Relaxed structures from a DFT study of Ni(CH3CH(CH3)NC(CH3)NC(CH3)CH3)(iPr-amd) adsorbed on Ni-terminated δ-Ni2Si(100) (axes b < a < c)

They can include metastable forms and reference structures, such as a clean host or a free molecule. Learned potentials proposed many of the starting structures, and made any amorphous part.

A slab (C16H33N4Ni73Si36), relaxed in rev-vdW-DF2 with the first 48 atoms held:
162
Lattice="13.1821 0 0 -5.6624 11.904 0 0 0 25" pbc="T T F"
Ni -0.02 1.707 6
Ni 10.021 3.691 6
Ni 6.881 5.675 6
Ni 3.74 7.659 6
Ni 0.599 9.643 6
Ni -2.542 11.627 6
Ni 4.464 1.849 6.646
Ni 1.323 3.833 6.646
Ni -1.818 5.817 6.646
Ni 8.223 7.801 6.646
Ni 5.083 9.785 6.646
Ni 1.942 11.769 6.646
Si 8.826 1.8 6.872
Si 5.686 3.784 6.872
Si 2.545 5.768 6.872
Si -0.596 7.752 6.872
Si -3.737 9.736 6.872
Si 6.305 11.72 6.872
Si 2.235 1.8 7.232
Si -0.905 3.784 7.232
Si 9.136 5.768 7.232
Si 5.995 7.752 7.232
Si 2.854 9.736 7.232
Si -0.286 11.72 7.232
Ni 11.055 1.849 7.459
Ni 7.914 3.833 7.459
Ni 4.773 5.817 7.459
Ni 1.632 7.801 7.459
Ni -1.508 9.785 7.459
Ni -4.649 11.769 7.459
Ni 6.571 1.707 8.104
Ni 3.43 3.691 8.104
Ni 0.289 5.675 8.104
Ni -2.851 7.659 8.104
Ni 7.19 9.643 8.104
Ni 4.049 11.627 8.104
Ni 3.47 0.277 8.508
Ni 0.33 2.261 8.508
Ni 10.371 4.245 8.508
Ni 7.23 6.229 8.508
Ni 4.09 8.213 8.508
Ni 0.949 10.197 8.508
Ni 12.169 0.135 9.154
Ni 9.028 2.119 9.154
Ni 5.887 4.103 9.154
Ni 2.747 6.087 9.154
Ni -0.394 8.071 9.154
Ni -3.535 10.055 9.154
Si 7.804 0.182 9.268
Si 4.657 2.175 9.313
Si 1.533 4.146 9.326
Si -1.615 6.139 9.294
Si 8.43 8.133 9.393
Si 5.301 10.106 9.393
Si -1.328 10.095 9.702
Si 1.2 0.13 9.81
Si 11.226 2.107 9.79
Si 8.1 4.141 9.77
Si 4.957 6.106 9.785
Si 1.806 8.082 9.793
Ni 5.548 0.115 9.887
Ni 2.417 2.077 9.908
Ni -0.719 4.068 9.872
Ni 9.34 6.089 9.928
Ni 6.183 8.045 9.948
Ni 3.051 10.024 9.872
Ni 6.877 2.231 10.548
Ni 3.755 4.212 10.521
Ni 7.496 10.152 10.542
Ni 10.038 0.193 10.637
Ni 0.645 6.154 10.558
Ni -2.474 8.315 10.698
Ni 0 1.741 11.04
Ni 10.064 3.725 11.049
Ni 6.939 5.786 11.04
Ni 3.757 7.705 11.046
Ni 0.491 9.634 11.053
Ni -2.492 11.529 11.112
Ni 1.901 11.733 11.447
Ni 4.444 1.817 11.538
Ni 1.321 3.789 11.55
Ni -1.828 5.795 11.505
Ni 8.322 7.797 11.652
Ni 5.032 9.769 11.653
Si 8.78 1.747 12.06
Si -0.631 7.678 12.06
Si 2.764 9.656 12.124
Si 2.226 1.755 12.224
Ni 11.028 1.791 12.25
Si -0.918 3.732 12.15
Si 5.635 3.701 12.154
Ni 7.91 3.86 12.166
Ni 4.77 5.792 12.211
Ni -4.705 11.727 12.227
Si -0.307 11.759 12.175
Si 2.5 5.671 12.301
Si 9.189 5.786 12.267
Ni 1.588 7.746 12.267
Si 6.034 7.737 12.269
Si -3.696 9.67 12.353
Si 6.183 11.602 12.383
Ni -1.441 9.797 12.752
Ni 6.625 1.696 12.938
Ni 3.416 3.628 12.871
Ni 0.238 5.603 12.893
Ni 7.21 9.599 12.912
Ni 3.753 11.493 13.102
Ni -2.682 7.584 13.153
Ni 0.972 10.373 13.496
H 3.002 0.054 14.335
H -0.554 4.869 14.376
H 4.654 0.665 14.596
N -0.904 9.778 14.603
H 6.819 3.633 14.73
H 10.245 5.019 14.743
H 3.009 8.766 14.679
N 2.401 11.376 14.666
N 7.056 1.611 14.814
N -1.581 7.528 14.869
H 4.746 8.958 15.027
C 3.655 10.828 14.992
C 3.807 0.161 15.076
H 0.656 5.991 15.198
C -0.808 8.527 15.222
H 4.596 2.856 15.284
C -0.286 5.434 15.316
C 3.743 9.344 15.259
C 7.588 0.576 15.403
C 6.757 2.887 15.541
H -3.491 9.887 15.53
H 5.67 11.308 15.534
H 10.247 0.81 15.593
C -1.485 10.717 15.646
C 10.415 5.514 15.711
C -1.472 6.311 15.714
C 4.654 11.636 15.798
H 3.437 0.806 15.887
H 9.552 6.164 15.92
H -0.109 4.628 16.046
C 5.335 2.982 16.09
H 8.82 3.077 16.214
H 0.82 7.589 16.321
H 3.549 9.162 16.337
C -2.741 10.119 16.303
C 0.161 8.464 16.387
H 0.794 9.358 16.377
H -0.712 10.864 16.427
H 5.192 3.983 16.524
H 10.469 4.74 16.491
C 7.808 3.318 16.568
H 7.745 4.411 16.677
H -1.311 6.648 16.753
C 7.596 0.375 16.904
H 5.131 2.236 16.874
H -2.548 9.201 16.875
H 4.533 11.465 16.885
H -3.174 10.859 16.992
H 1.976 11.205 17.127
H 6.682 0.786 17.349
H 8.455 0.85 17.395
H -0.36 8.411 17.358
H 7.66 2.881 17.564

A slab (C16H33N4Ni73Si36), relaxed in rev-vdW-DF2 with the first 48 atoms held:
162
Lattice="13.1821 0 0 -5.6624 11.904 0 0 0 25" pbc="T T F"
Ni -0.02 1.707 6
Ni 10.021 3.691 6
Ni 6.881 5.675 6
Ni 3.74 7.659 6
Ni 0.599 9.643 6
Ni -2.542 11.627 6
Ni 4.464 1.849 6.646
Ni 1.323 3.833 6.646
Ni -1.818 5.817 6.646
Ni 8.223 7.801 6.646
Ni 5.083 9.785 6.646
Ni 1.942 11.769 6.646
Si 8.826 1.8 6.872
Si 5.686 3.784 6.872
Si 2.545 5.768 6.872
Si -0.596 7.752 6.872
Si -3.737 9.736 6.872
Si 6.305 11.72 6.872
Si 2.235 1.8 7.232
Si -0.905 3.784 7.232
Si 9.136 5.768 7.232
Si 5.995 7.752 7.232
Si 2.854 9.736 7.232
Si -0.286 11.72 7.232
Ni 11.055 1.849 7.459
Ni 7.914 3.833 7.459
Ni 4.773 5.817 7.459
Ni 1.632 7.801 7.459
Ni -1.508 9.785 7.459
Ni -4.649 11.769 7.459
Ni 6.571 1.707 8.104
Ni 3.43 3.691 8.104
Ni 0.289 5.675 8.104
Ni -2.851 7.659 8.104
Ni 7.19 9.643 8.104
Ni 4.049 11.627 8.104
Ni 3.47 0.277 8.508
Ni 0.33 2.261 8.508
Ni 10.371 4.245 8.508
Ni 7.23 6.229 8.508
Ni 4.09 8.213 8.508
Ni 0.949 10.197 8.508
Ni 12.169 0.135 9.154
Ni 9.028 2.119 9.154
Ni 5.887 4.103 9.154
Ni 2.747 6.087 9.154
Ni -0.394 8.071 9.154
Ni -3.535 10.055 9.154
Si 4.67 2.162 9.271
Si 1.515 4.168 9.326
Si -1.611 6.136 9.346
Si 8.428 8.124 9.308
Si 7.815 0.176 9.359
Si 5.286 10.11 9.36
Si 1.197 0.173 9.702
Si 11.234 2.134 9.782
Si 8.092 4.108 9.789
Si 4.952 6.112 9.783
Si 1.815 8.082 9.789
Si -1.334 10.067 9.797
Ni 5.565 0.096 9.897
Ni 2.415 2.109 9.852
Ni -0.727 4.073 9.919
Ni 9.321 6.061 9.891
Ni 6.197 8.068 9.918
Ni 3.043 10.02 9.941
Ni 10.024 0.239 10.524
Ni 0.61 6.194 10.532
Ni 6.903 2.186 10.583
Ni 3.733 4.202 10.608
Ni -2.507 8.154 10.559
Ni 7.578 10.277 10.679
Ni 10.056 3.755 11.029
Ni 0.011 1.653 11.06
Ni 6.914 5.734 11.053
Ni 3.793 7.727 11.054
Ni 0.632 9.677 11.051
Ni -2.66 11.622 11.073
Ni 4.402 1.796 11.458
Ni 8.211 7.817 11.527
Ni 1.307 3.8 11.555
Ni -1.83 5.803 11.579
Ni 5.141 9.762 11.608
Ni 1.898 11.748 11.602
Si 5.661 3.722 12.04
Si 2.173 1.78 12.083
Si -3.776 9.709 12.133
Ni 11.009 1.833 12.194
Si -0.914 3.758 12.249
Ni 7.91 3.806 12.227
Si 2.503 5.651 12.212
Ni 4.758 5.8 12.225
Si 9.123 5.763 12.189
Ni 1.637 7.757 12.219
Si 6.025 7.76 12.248
Ni -1.524 9.756 12.234
Si -0.342 11.701 12.199
Si 6.298 11.667 12.178
Si 8.732 1.708 12.284
Si -0.636 7.676 12.322
Si 2.872 9.722 12.268
Ni -4.662 11.823 12.769
Ni 0.269 5.628 12.879
Ni -2.903 7.642 12.912
Ni 4.049 11.588 12.871
Ni 6.401 1.728 12.977
Ni 3.542 3.522 13.075
Ni 7.277 9.619 13.118
Ni 2.498 1.319 14.197
H 9.433 7.151 14.488
H -0.313 1.725 14.625
N 1.011 0.118 14.701
H 7.628 0.528 14.743
H 7.029 7.092 14.709
N 3.732 2.651 14.836
H 5.796 11.518 14.842
N 5.924 1.663 14.852
N 8.131 9.704 14.949
H 1.288 3.804 14.99
C 3.452 4.02 15.014
H 5.549 4.582 15.213
H 1.875 5.48 15.159
H 4.398 5.938 15.194
H -2.709 8.407 15.33
C -0.065 0.956 15.379
C 2.066 4.432 15.443
C -3.578 7.743 15.432
C -4.466 10.792 15.38
C 4.876 2.101 15.483
C 4.553 4.908 15.548
C 7.033 0.952 15.569
H 8.298 2.71 15.588
C 11.846 0.173 15.709
C 7.102 7.564 15.699
C 8.312 8.487 15.785
H 6.168 8.117 15.885
H 0.166 11.069 15.857
H 11.069 0.886 16.025
H 9.839 6.978 16.188
C 7.962 1.93 16.289
C 0.933 11.646 16.399
H 1.423 2.08 16.533
H 1.98 4.368 16.548
H 7.196 6.767 16.454
H 1.804 10.987 16.533
H 6.348 11.363 16.533
H 8.85 1.386 16.645
H -2.801 10.091 16.583
C -3.605 10.84 16.622
C 0.42 1.654 16.659
H 4.539 4.938 16.657
H -3.149 11.83 16.706
H 8.391 8.812 16.836
H -0.273 2.474 16.906
C 4.668 2.045 16.981
H 7.498 2.418 17.158
H 4.285 1.057 17.277
H 3.919 2.787 17.282
H 0.553 11.901 17.397
H 0.435 0.963 17.516
H 5.591 2.228 17.542
H -4.191 10.646 17.537

A slab (C16H33N4Ni73Si36), relaxed in rev-vdW-DF2 with the first 48 atoms held:
162
Lattice="13.1821 0 0 -5.6624 11.904 0 0 0 25" pbc="T T F"
Ni -0.02 1.707 6
Ni 10.021 3.691 6
Ni 6.881 5.675 6
Ni 3.74 7.659 6
Ni 0.599 9.643 6
Ni -2.542 11.627 6
Ni 4.464 1.849 6.646
Ni 1.323 3.833 6.646
Ni -1.818 5.817 6.646
Ni 8.223 7.801 6.646
Ni 5.083 9.785 6.646
Ni 1.942 11.769 6.646
Si 8.826 1.8 6.872
Si 5.686 3.784 6.872
Si 2.545 5.768 6.872
Si -0.596 7.752 6.872
Si -3.737 9.736 6.872
Si 6.305 11.72 6.872
Si 2.235 1.8 7.232
Si -0.905 3.784 7.232
Si 9.136 5.768 7.232
Si 5.995 7.752 7.232
Si 2.854 9.736 7.232
Si -0.286 11.72 7.232
Ni 11.055 1.849 7.459
Ni 7.914 3.833 7.459
Ni 4.773 5.817 7.459
Ni 1.632 7.801 7.459
Ni -1.508 9.785 7.459
Ni -4.649 11.769 7.459
Ni 6.571 1.707 8.104
Ni 3.43 3.691 8.104
Ni 0.289 5.675 8.104
Ni -2.851 7.659 8.104
Ni 7.19 9.643 8.104
Ni 4.049 11.627 8.104
Ni 3.47 0.277 8.508
Ni 0.33 2.261 8.508
Ni 10.371 4.245 8.508
Ni 7.23 6.229 8.508
Ni 4.09 8.213 8.508
Ni 0.949 10.197 8.508
Ni 12.169 0.135 9.154
Ni 9.028 2.119 9.154
Ni 5.887 4.103 9.154
Ni 2.747 6.087 9.154
Ni -0.394 8.071 9.154
Ni -3.535 10.055 9.154
Si 4.664 2.175 9.337
Si 1.525 4.157 9.343
Si 8.426 8.114 9.348
Si 7.825 0.164 9.435
Si -1.617 6.145 9.36
Si 5.272 10.1 9.358
Si 1.199 0.156 9.769
Si 11.232 2.14 9.779
Si 8.087 4.098 9.787
Si 4.954 6.105 9.79
Si 1.826 8.093 9.772
Si -1.341 10.071 9.761
Ni 5.569 0.117 9.89
Ni 2.419 2.099 9.923
Ni -0.715 4.092 9.919
Ni 9.32 6.053 9.93
Ni 6.179 8.042 9.92
Ni 3.044 9.996 9.981
Ni 3.76 4.215 10.526
Ni 0.635 6.23 10.542
Ni -2.541 8.174 10.523
Ni 7.519 10.156 10.519
Ni 10.019 0.222 10.583
Ni 6.901 2.165 10.62
Ni 0.599 9.699 10.941
Ni 0.03 1.775 11.023
Ni 10.073 3.785 11.025
Ni 6.925 5.712 11.036
Ni -2.492 11.712 11.019
Ni 3.775 7.702 11.083
Ni 4.455 1.845 11.572
Ni 1.319 3.836 11.576
Ni -1.809 5.836 11.602
Ni 8.206 7.766 11.583
Ni 5.016 9.749 11.607
Ni 2.004 11.598 11.7
Si 6.288 11.665 12.05
Ni -1.56 9.764 12.147
Si 8.771 1.677 12.188
Ni 11.059 1.881 12.178
Si -0.883 3.825 12.239
Ni 7.926 3.785 12.203
Si 2.512 5.743 12.192
Ni 4.787 5.77 12.214
Si 5.987 7.746 12.241
Ni 1.634 7.879 12.201
Si -3.804 9.658 12.239
Si -0.298 11.734 12.162
Ni -4.642 11.753 12.191
Si 2.231 1.807 12.263
Si 5.663 3.677 12.258
Si 9.137 5.751 12.269
Si -0.614 7.727 12.336
Ni 3.409 3.684 12.879
Ni 0.304 5.681 12.904
Ni -2.88 7.637 12.894
Ni 7.159 9.626 12.865
Si 3.013 9.661 12.87
Ni 6.546 1.593 13.035
Ni 4.186 11.668 13.011
Ni 0.679 10.098 13.363
H 11.6 1.879 14.328
H 2.463 7.518 14.324
H 4.796 6.94 14.693
N 3.373 9.297 14.68
H 7.48 3.086 14.848
H 7.224 11.786 14.8
H -2.412 8.803 14.875
N 4.463 11.345 14.883
N 6.513 1.282 14.955
H 9.984 2.159 15.022
H -3.09 11.319 14.964
H 5.081 3.545 15.149
N 0.034 10.925 15.051
C 10.987 1.775 15.245
C 2.951 7.973 15.209
H -0.7 8.407 15.214
C 4.014 10.222 15.438
C -1.183 10.508 15.388
C -1.528 9.064 15.497
C 6.101 0.251 15.633
C 6.949 2.543 15.648
C 4.117 7.048 15.554
C 10.97 0.328 15.722
H 3.682 0.609 15.675
C -2.29 11.46 15.72
H 3.723 6.045 15.788
C 6.752 11.712 15.794
H 11.451 2.415 16.013
C 5.737 3.398 16.023
H 1.18 7.14 16.133
H 6.812 10.66 16.11
H 1.265 8.917 16.229
C 1.857 7.995 16.293
H 6.079 4.39 16.358
H 4.708 7.392 16.417
H -0.176 0.419 16.495
H -1.821 8.86 16.547
H 10.549 0.34 16.744
H 8.62 1.546 16.654
H -2.746 11.24 16.7
C 7.951 2.403 16.805
H 5.142 2.95 16.834
H 8.574 3.309 16.828
C 4.17 9.999 16.927
C 6.079 0.181 17.149
H 3.806 9.025 17.242
H 5.218 10.084 17.241
H 2.252 7.902 17.316
H 3.601 10.765 17.478
H -0.226 11.264 17.485
H 1.428 11.881 17.532
H 5.727 1.112 17.607
H 7.473 2.309 17.789

A slab (C16H33N4Ni73Si36), relaxed in rev-vdW-DF2 with the first 48 atoms held:
162
Lattice="13.1821 0 0 -5.6624 11.904 0 0 0 25" pbc="T T F"
Ni -0.02 1.707 6
Ni 10.021 3.691 6
Ni 6.881 5.675 6
Ni 3.74 7.659 6
Ni 0.599 9.643 6
Ni -2.542 11.627 6
Ni 4.464 1.849 6.646
Ni 1.323 3.833 6.646
Ni -1.818 5.817 6.646
Ni 8.223 7.801 6.646
Ni 5.083 9.785 6.646
Ni 1.942 11.769 6.646
Si 8.826 1.8 6.872
Si 5.686 3.784 6.872
Si 2.545 5.768 6.872
Si -0.596 7.752 6.872
Si -3.737 9.736 6.872
Si 6.305 11.72 6.872
Si 2.235 1.8 7.232
Si -0.905 3.784 7.232
Si 9.136 5.768 7.232
Si 5.995 7.752 7.232
Si 2.854 9.736 7.232
Si -0.286 11.72 7.232
Ni 11.055 1.849 7.459
Ni 7.914 3.833 7.459
Ni 4.773 5.817 7.459
Ni 1.632 7.801 7.459
Ni -1.508 9.785 7.459
Ni -4.649 11.769 7.459
Ni 6.571 1.707 8.104
Ni 3.43 3.691 8.104
Ni 0.289 5.675 8.104
Ni -2.851 7.659 8.104
Ni 7.19 9.643 8.104
Ni 4.049 11.627 8.104
Ni 3.47 0.277 8.508
Ni 0.33 2.261 8.508
Ni 10.371 4.245 8.508
Ni 7.23 6.229 8.508
Ni 4.09 8.213 8.508
Ni 0.949 10.197 8.508
Ni 12.169 0.135 9.154
Ni 9.028 2.119 9.154
Ni 5.887 4.103 9.154
Ni 2.747 6.087 9.154
Ni -0.394 8.071 9.154
Ni -3.535 10.055 9.154
Si 7.81 0.181 9.339
Si 4.666 2.16 9.304
Si 8.425 8.121 9.343
Si 5.286 10.107 9.343
Si 1.512 4.154 9.351
Si -1.614 6.129 9.369
Si 11.243 2.146 9.749
Si 1.178 0.162 9.801
Si 8.107 4.12 9.779
Si 4.946 6.092 9.785
Si 1.813 8.088 9.771
Si -1.336 10.067 9.779
Ni 5.564 0.098 9.908
Ni 2.423 2.094 9.889
Ni 9.321 6.06 9.915
Ni 6.178 8.046 9.909
Ni 3.046 10.036 9.925
Ni -0.729 4.07 9.97
Ni 6.889 2.218 10.512
Ni -2.524 8.16 10.528
Ni 7.525 10.161 10.531
Ni 10.08 0.301 10.576
Ni 3.739 4.187 10.604
Ni 0.598 6.172 10.571
Ni 6.915 5.746 11.021
Ni 3.773 7.709 11.024
Ni 0.62 9.688 11.029
Ni -2.518 11.689 11.031
Ni -0.075 1.775 11.101
Ni 10.077 3.692 11.053
Ni 4.484 1.837 11.543
Ni 1.316 3.795 11.577
Ni -1.833 5.73 11.608
Ni 8.215 7.798 11.577
Ni 5.054 9.759 11.572
Ni 1.917 11.722 11.567
Si 8.757 1.715 12.137
Si 2.346 1.739 12.171
Si 5.618 3.716 12.17
Ni 7.878 3.816 12.165
Si 2.495 5.688 12.153
Ni 4.766 5.816 12.211
Si 9.123 5.76 12.23
Si -0.652 7.683 12.157
Ni 1.623 7.785 12.181
Si 6 7.757 12.232
Ni -1.54 9.762 12.194
Si 6.237 11.644 12.187
Ni -4.694 11.748 12.223
Si -0.303 11.704 12.244
Si -3.8 9.673 12.297
Si 2.836 9.709 12.265
Ni 10.971 1.819 12.459
Si -0.873 3.741 12.456
Ni 6.556 1.671 12.861
Ni 0.296 5.704 12.947
Ni -2.869 7.623 12.88
Ni 7.145 9.618 12.898
Ni 3.99 11.557 12.907
Ni 3.411 3.695 13.067
Ni 0.793 2.244 13.558
N -0.937 3.326 14.285
H 9.683 4.142 14.347
H 4.846 6.025 14.304
C 11.046 2.43 14.406
H -2.223 11.644 14.595
H 1.008 0.014 14.791
H 8.921 2.608 14.823
H 6.214 4.056 14.799
N -0.058 5.399 14.808
C 9.839 3.21 14.911
H 10.37 0.473 15.026
H 12.142 0.614 14.974
N 3.397 3.601 15.005
H 0.894 7.194 15.033
H 3.278 6.312 15.103
H -1.528 7.612 15.09
C 11.222 1.154 15.226
N 1.827 1.85 15.155
C -0.589 4.284 15.237
C 4.295 5.931 15.266
C 1.638 0.437 15.598
C -2.728 11.528 15.565
C 2.792 2.616 15.69
C 0.279 6.553 15.686
H -2.956 10.457 15.694
C 5.752 3.966 15.795
C 4.309 4.49 15.768
H 9.946 3.477 15.979
H 4.814 6.586 15.985
C -0.988 7.347 16.018
H 5.806 2.908 16.09
H 11.207 1.338 16.319
H -2.026 11.824 16.359
H 6.36 4.557 16.498
H -0.723 8.283 16.532
C -0.756 3.935 16.69
H 1.867 5.468 16.72
H -1.674 6.778 16.664
H -1.371 3.045 16.816
H 3.95 4.54 16.808
H 7.758 11.204 16.812
C 0.85 0.211 16.907
C 1.132 6.257 16.929
H 0.177 1.049 17.124
H 0.233 3.717 17.121
C 3.148 2.405 17.154
H 1.685 7.169 17.197
H 4.231 2.374 17.326
H -1.206 4.757 17.259
H 2.709 1.492 17.549
H 1.506 0.061 17.777
H 2.744 3.239 17.753
H 0.536 5.963 17.803
